Relaxed structures from a DFT study of an O vacancy holding one H in amorphous In-Ga oxide (In:Ga = 3:1)

They can include metastable forms and reference structures, such as a clean host or a free molecule. Learned potentials proposed many of the starting structures, and made any amorphous part.

A periodic cell (Ga18HIn54O107, charge +1), relaxed in HSE06:
180
Lattice="13.272 0 0 0 13.272 0 0 0 13.272" pbc="T T T"
O 8.63 7.376 0.022
O 5.847 2.372 0.123
O 9.281 9.848 0.188
O 5.227 12.902 0.222
O 8.551 4.807 0.266
O 3.248 2.252 0.434
O 3.658 5.142 0.366
O 11.419 2.72 0.512
O 1.137 6.978 0.506
O 5.842 7.245 0.811
O 3.6 10.499 0.817
In 9.574 11.764 0.836
In 12.186 0.58 0.914
Ga 12.727 10.688 0.93
Ga 7.379 6.145 1.113
In 7.003 0.783 1.18
In 12.752 4.151 1.246
O 6.414 10.316 1.152
O 11.32 5.721 1.257
In 12.572 7.496 1.313
In 4.696 3.633 1.453
In 9.662 2.841 1.583
O 1.513 3.977 1.631
Ga 9.122 8.594 1.556
O 6.424 4.691 1.948
In 4.961 8.959 1.936
O 11.351 11.322 1.985
In 4.229 12.163 1.973
In 2.017 1.859 2.06
In 2.328 5.982 2.075
O 10.813 8.142 2.245
O 0.047 9.413 2.155
O 8.354 12.519 2.322
O 0.25 0.781 2.529
O 8.424 6.908 2.54
O 10.647 1.126 2.561
O 7.984 2.017 2.644
O 3.193 7.937 2.606
Ga 10.14 6.085 2.675
O 5.758 0.168 2.816
O 9.355 4.397 2.959
O 2.871 0.086 3.074
O 3.722 2.772 3.081
O 0.479 6.629 3.104
O 8.306 9.394 3.061
In 7.061 11.097 3.128
O 12.263 3.625 3.157
O 4.98 10.784 3.45
O 3.775 5.375 3.518
In 7.442 3.829 3.566
In 11.729 10.003 3.589
O 5.888 8.001 3.668
In 1.537 8.654 3.72
In 8.97 0.455 3.914
O 2.015 10.726 3.913
In 12.043 1.767 4.016
Ga 7.667 7.963 4.149
In 1.058 12.662 4.09
In 4.787 1.327 4.236
In 12.873 5.098 4.409
O 10.865 6.166 4.415
Ga 3.481 3.93 4.691
In 4.393 7.008 4.675
O 5.903 3.184 4.781
O 10.405 9.228 4.934
O 8.242 11.741 4.863
O 12.459 11.674 4.894
O 1.535 4.27 4.964
O 13.13 9.071 5.057
In 3.68 11.328 5.115
O 0.316 1.012 5.173
O 7.936 6.292 5.212
O 10.595 0.723 5.279
O 7.674 1.074 5.419
O 2.531 7.612 5.447
Ga 9.561 5.385 5.535
O 3.27 2.271 5.621
O 9.033 3.655 5.644
Ga 9.135 10.342 5.668
O 4.685 13.097 5.713
O 7.848 9.007 5.826
O 12.14 3.412 5.9
In 11.532 7.788 5.938
O 3.856 5.118 6.23
O 13.023 6.281 6.199
Ga 0.385 10.54 6.163
O 1.76 11.871 6.179
In 1.032 2.575 6.26
H 6.29 11.118 6.259
Ga 11.44 12.596 6.336
O 4.158 9.827 6.366
In 6.776 12.842 6.428
In 7.219 2.82 6.534
In 1.84 5.785 6.472
O 5.509 7.389 6.503
In 10.385 2.313 6.849
Ga 6.992 6.37 6.849
In 6.106 9.376 6.924
O 10.359 6.185 7.026
O 10.142 11.257 6.97
In 3.887 1.268 7.425
O 6.515 4.641 7.367
In 2.94 8.625 7.416
O 12.71 11.54 7.526
O 11.534 0.694 7.629
O 5.966 1.451 7.6
In 12.221 4.895 7.637
O 1.085 9.522 7.629
O 0.962 4.149 7.754
Ga 4.707 4.599 7.827
O 1.717 1.369 7.9
O 11.327 8.703 7.871
O 8.624 2.297 8.102
In 1.448 12.572 8.134
O 1.891 6.918 8.189
O 3.812 3.149 8.443
O 7.775 7.068 8.353
Ga 11.369 10.521 8.408
O 11.001 3.532 8.46
O 7.15 12.493 8.486
O 3.528 12.682 8.498
In 0.119 8.099 8.831
O 5.901 10.091 8.846
In 9.863 7.079 8.916
O 12.124 6.397 9.211
O 4.852 5.765 9.253
In 7.115 1.393 9.412
In 1.903 3.09 9.359
O 3.706 8.491 9.37
In 5.218 12.011 9.455
In 11.775 0.498 9.607
In 8.659 11.77 9.709
O 10.717 11.752 9.66
In 9.566 3.552 9.88
In 3.019 6.552 9.973
O 12.428 9.647 10.043
In 6.804 6.07 10.063
O 0.388 12.602 10.063
O 0.087 2.012 10.214
Ga 5.198 9.086 10.228
O 8.935 5.734 10.388
O 8.54 0.347 10.5
O 7.594 3.208 10.465
O 9.833 8.547 10.515
O 5.568 0.482 10.581
O 1.921 4.848 10.627
O 0.986 7.464 10.709
O 10.636 1.715 10.883
O 6.457 7.982 10.978
O 2.774 2.246 11.142
In 13.014 5.786 11.065
O 7.653 10.657 11.106
O 11.096 4.488 11.24
O 4.839 10.696 11.29
Ga 11.437 8.731 11.393
In 0.108 11.002 11.371
In 1.325 0.719 11.481
O 1.933 10.109 11.74
In 12.189 2.79 11.809
In 8.202 8.816 11.831
O 6.108 5.283 11.941
O 3.723 7.378 11.863
O 2.921 12.828 11.992
Ga 9.329 0.757 12.075
In 4.395 1.132 12.193
O 11.688 7.095 12.202
In 9.96 5.849 12.398
In 1.914 8.21 12.409
Ga 3.334 11.107 12.383
In 7.258 3.565 12.454
O 0.196 4.397 12.539
In 2.226 3.813 12.587
O 12.357 9.629 12.721
In 6.468 11.424 12.655
Ga 4.888 6.349 12.807
O 10.696 13.081 12.946
O 0.371 1.628 13.034
O 8.002 12.787 13.033
O 8.621 2.066 13.17
O 0.114 12.08 13.237

A periodic cell (Ga18HIn54O107, charge +1), relaxed in r2SCAN:
180
Lattice="13.272 0 0 0 13.272 0 0 0 13.272" pbc="T T T"
O 7.976 12.748 0.043
O 5.825 2.466 0.124
O 8.61 4.69 0.297
O 3.693 5.215 0.335
O 5.197 12.988 0.265
O 3.248 2.302 0.437
O 9.219 9.828 0.437
O 11.414 2.795 0.49
O 1.148 7.001 0.489
O 5.904 7.349 0.701
O 3.552 10.451 0.658
In 12.165 0.615 0.902
Ga 12.787 10.716 0.963
Ga 7.423 6.191 1.064
O 6.425 10.292 1.136
In 9.555 11.799 1.075
In 6.917 0.901 1.166
In 12.772 4.216 1.23
O 11.349 5.82 1.257
In 12.599 7.609 1.307
In 9.602 2.97 1.489
In 4.708 3.747 1.489
O 1.545 4.01 1.674
Ga 9.163 8.752 1.893
In 4.895 8.966 1.863
In 4.057 12.16 1.868
O 6.451 4.839 1.962
O 11.418 11.357 2.034
In 2.064 1.895 2.113
In 2.331 6.024 2.059
O 0.103 9.472 2.236
O 10.858 8.194 2.404
O 0.213 0.849 2.506
O 10.599 1.262 2.503
O 8.437 7.065 2.545
O 7.898 2.156 2.606
O 3.192 7.939 2.65
Ga 10.205 6.182 2.688
O 5.825 0.006 2.816
O 8.559 12.26 2.854
O 2.799 0.068 3.026
O 9.372 4.52 2.98
O 3.893 2.689 3.09
O 12.242 3.741 3.14
O 0.511 6.701 3.126
In 6.797 11.196 3.155
O 4.742 10.732 3.308
O 3.856 5.336 3.44
O 8.294 9.544 3.409
In 7.442 4.032 3.626
O 5.875 8.012 3.615
In 11.769 10.062 3.677
In 1.522 8.696 3.782
In 9.006 0.719 3.874
O 1.976 10.785 3.938
In 12.084 1.868 3.976
In 0.982 12.682 4.097
Ga 7.596 7.841 4.192
In 5.097 1.327 4.293
In 12.938 5.161 4.416
O 10.886 6.214 4.439
In 4.386 7.003 4.639
Ga 3.639 3.916 4.679
O 5.911 3.31 4.838
O 1.631 4.318 4.926
O 12.419 11.765 4.889
O 0.413 1.13 5.098
O 7.874 6.053 5.103
O 10.444 9.332 5.059
In 3.647 11.384 5.075
O 10.622 0.903 5.204
O 7.438 1.056 5.218
O 13.12 9.093 5.154
Ga 8.83 10.219 5.319
Ga 9.607 5.265 5.446
O 6.933 10.98 5.393
O 2.565 7.696 5.473
O 3.393 2.279 5.614
O 9.058 3.532 5.571
O 4.774 13.057 5.724
O 12.19 3.465 5.873
O 7.962 8.618 5.917
In 11.465 7.792 5.996
O 9.382 11.852 5.995
In 1.188 2.613 6.221
O 3.917 5.162 6.198
O 13.048 6.329 6.223
Ga 11.124 12.508 6.218
Ga 0.163 10.574 6.314
O 1.6 11.854 6.273
O 5.536 7.388 6.44
O 4.2 9.989 6.443
In 1.889 5.828 6.467
In 6.913 12.797 6.457
In 7.271 2.836 6.572
In 10.49 2.295 6.844
Ga 7.05 6.403 6.811
In 6.166 9.398 6.777
O 10.339 6 6.994
In 4.027 1.329 7.419
O 6.588 4.677 7.42
In 2.886 8.767 7.414
O 12.008 11.188 7.378
O 11.423 0.534 7.585
O 6.096 1.434 7.627
In 12.271 4.849 7.608
O 1.052 4.173 7.724
Ga 4.763 4.676 7.817
O 0.999 9.639 7.775
O 1.853 1.414 7.884
O 11.133 8.546 8.01
O 8.71 2.236 8.08
O 1.888 6.996 8.164
In 1.708 12.6 8.174
O 3.92 3.202 8.447
O 7.802 7.068 8.352
O 11.159 3.4 8.502
O 7.197 12.436 8.469
O 3.743 12.738 8.461
In 0.062 8.072 8.835
O 6.042 10.048 8.763
Ga 11.121 10.446 8.819
In 9.887 6.95 8.854
O 4.852 5.853 9.238
O 12.145 6.307 9.19
In 1.983 3.111 9.331
O 3.693 8.584 9.343
In 7.277 1.245 9.442
In 5.334 11.976 9.47
In 11.892 0.55 9.552
In 8.736 11.441 9.603
In 9.632 3.49 9.856
In 6.831 6.084 10.025
In 3.005 6.631 9.959
O 0.701 12.623 9.96
Ga 5.239 9.091 10.146
O 12.291 9.484 10.15
O 0.126 2.031 10.175
H 9.572 9.29 10.23
O 11.389 11.889 10.218
O 8.967 5.671 10.346
O 7.645 3.115 10.421
O 8.607 0.023 10.535
O 1.954 4.864 10.602
O 5.711 0.406 10.694
O 0.986 7.46 10.693
O 9.713 8.504 10.808
O 10.612 1.685 10.878
In 13.069 5.73 11.023
O 6.393 7.956 11.004
O 2.834 2.266 11.116
O 11.13 4.451 11.201
O 7.62 10.602 11.242
O 4.809 10.697 11.209
In 13.135 11.158 11.26
In 1.378 0.728 11.458
Ga 11.454 8.654 11.585
O 1.748 10.189 11.626
In 12.201 2.764 11.795
O 6.161 5.304 11.927
O 3.683 7.447 11.858
O 2.966 12.86 12.046
Ga 9.374 0.659 12.053
In 4.413 1.185 12.177
O 11.694 6.975 12.154
In 7.91 8.822 12.222
Ga 3.234 11.082 12.223
In 7.28 3.548 12.384
In 9.973 5.772 12.376
In 1.848 8.309 12.391
O 0.238 4.382 12.536
In 2.275 3.85 12.575
In 6.408 11.528 12.65
Ga 4.913 6.42 12.727
O 0.355 1.613 12.988
O 12.401 9.418 12.953
O 8.589 1.993 13.104
O 10.648 13.037 13.057
O 0.069 12.083 13.189
O 8.65 7.229 13.255

A periodic cell (Ga18HIn54O107, charge +1), relaxed in HSE06:
180
Lattice="13.272 0 0 0 13.272 0 0 0 13.272" pbc="T T T"
O 5.823 2.456 0.121
O 7.949 12.729 0.051
O 8.616 4.662 0.268
O 3.695 5.202 0.336
O 5.195 12.983 0.259
O 3.231 2.304 0.417
O 11.425 2.792 0.485
O 1.153 7.005 0.527
O 9.163 9.804 0.474
O 5.88 7.34 0.72
O 3.579 10.486 0.683
In 12.153 0.582 0.882
Ga 12.72 10.65 0.971
Ga 7.418 6.191 1.054
In 9.521 11.782 1.075
In 6.92 0.89 1.163
In 12.767 4.22 1.21
O 6.395 10.314 1.209
O 11.399 5.838 1.286
In 12.627 7.607 1.402
In 9.61 2.944 1.456
In 4.708 3.737 1.462
O 1.534 4.019 1.648
O 6.454 4.815 1.938
In 4.893 8.971 1.899
In 4.08 12.173 1.887
Ga 9.173 8.77 1.953
O 11.357 11.288 2.044
In 2.05 1.903 2.089
In 2.33 6.035 2.075
O 0.095 9.489 2.3
O 10.848 8.174 2.439
O 0.226 0.817 2.462
O 10.621 1.242 2.487
O 8.429 7.075 2.529
O 7.939 2.119 2.583
Ga 10.204 6.179 2.681
O 3.181 7.966 2.664
O 5.809 0.049 2.82
O 8.53 12.27 2.84
O 9.366 4.511 2.928
O 2.812 0.098 3.008
O 3.849 2.743 3.07
O 12.293 3.723 3.133
O 0.532 6.707 3.163
In 6.791 11.214 3.202
O 4.746 10.763 3.346
O 3.832 5.378 3.462
O 8.291 9.551 3.45
In 7.463 3.978 3.572
O 5.864 8.017 3.637
In 11.778 10.079 3.725
In 1.534 8.721 3.812
In 9.042 0.691 3.874
In 12.109 1.85 3.933
O 1.996 10.808 3.972
In 1.007 12.687 4.087
Ga 7.585 7.851 4.211
In 5.007 1.355 4.26
In 12.927 5.155 4.414
O 10.888 6.188 4.433
Ga 3.568 3.953 4.668
In 4.38 7.018 4.666
O 5.969 3.256 4.79
O 1.62 4.335 4.945
O 12.449 11.782 4.889
O 0.473 1.166 5.029
O 7.89 6.097 5.116
O 10.453 9.297 5.07
In 3.661 11.385 5.104
O 10.667 0.92 5.183
O 13.135 9.109 5.187
O 7.552 1.047 5.266
Ga 8.845 10.215 5.334
O 6.931 11.013 5.427
Ga 9.6 5.298 5.46
O 2.57 7.717 5.496
O 3.407 2.309 5.599
O 9.085 3.563 5.579
O 4.76 13.087 5.699
O 12.23 3.462 5.882
O 7.942 8.654 5.936
O 9.437 11.845 5.928
In 11.485 7.793 6.019
In 1.155 2.631 6.223
O 3.901 5.179 6.196
O 13.047 6.324 6.214
Ga 11.149 12.514 6.206
O 1.598 11.855 6.309
O 5.543 7.41 6.443
Ga 0.175 10.579 6.351
In 7.294 2.833 6.54
In 1.879 5.849 6.477
O 4.192 9.996 6.473
In 6.864 12.838 6.455
In 10.489 2.296 6.82
Ga 7.045 6.412 6.812
In 6.16 9.421 6.794
O 10.353 6.04 6.99
In 4.038 1.374 7.408
O 6.579 4.674 7.363
In 2.879 8.777 7.44
O 11.999 11.182 7.377
O 11.438 0.546 7.566
O 6.098 1.458 7.605
In 12.278 4.847 7.598
O 1.055 4.184 7.727
Ga 4.771 4.688 7.8
O 0.993 9.619 7.804
O 1.865 1.444 7.864
O 11.152 8.543 8.047
O 8.711 2.237 8.07
O 1.896 7.002 8.176
In 1.747 12.644 8.169
O 3.92 3.225 8.437
O 7.804 7.061 8.352
O 3.772 12.776 8.432
O 11.13 3.42 8.46
O 7.175 12.45 8.46
In 9.886 6.952 8.845
O 6.028 10.08 8.774
Ga 11.127 10.467 8.841
In 0.059 8.068 8.865
O 4.869 5.854 9.227
O 12.17 6.287 9.172
In 1.995 3.131 9.321
In 7.275 1.253 9.424
O 3.705 8.578 9.352
In 11.896 0.557 9.526
In 5.325 12.009 9.486
In 8.689 11.435 9.604
In 9.631 3.462 9.832
In 6.827 6.117 10.035
In 3.022 6.626 9.953
O 0.764 12.617 9.95
O 0.119 2.026 10.148
Ga 5.239 9.121 10.155
O 12.303 9.488 10.203
O 11.455 11.905 10.193
O 8.961 5.673 10.308
H 9.611 9.31 10.251
O 7.668 3.094 10.429
O 8.581 0.014 10.53
O 1.974 4.867 10.598
O 5.677 0.462 10.654
O 0.972 7.432 10.703
O 9.732 8.528 10.825
O 10.615 1.651 10.858
In 13.056 5.695 11.002
O 6.389 7.976 11.002
O 2.832 2.277 11.106
O 11.101 4.396 11.179
O 4.794 10.72 11.216
In 13.177 11.172 11.231
O 7.596 10.595 11.271
In 1.393 0.751 11.418
Ga 11.478 8.609 11.61
O 1.744 10.165 11.687
In 12.187 2.735 11.783
O 6.16 5.304 11.918
O 3.665 7.414 11.86
Ga 9.364 0.645 12.039
O 11.647 6.895 12.059
O 2.947 12.864 12.05
In 4.406 1.173 12.177
In 7.946 8.807 12.197
In 9.931 5.741 12.31
Ga 3.224 11.089 12.252
In 7.273 3.535 12.375
In 1.833 8.265 12.389
O 0.237 4.345 12.504
In 2.281 3.867 12.562
Ga 4.912 6.413 12.734
In 6.394 11.483 12.707
O 0.302 1.54 12.932
O 8.58 1.974 13.09
O 12.369 9.261 13.064
O 10.611 13.023 13.073
O 8.61 7.177 13.189
O 13.263 11.996 13.18
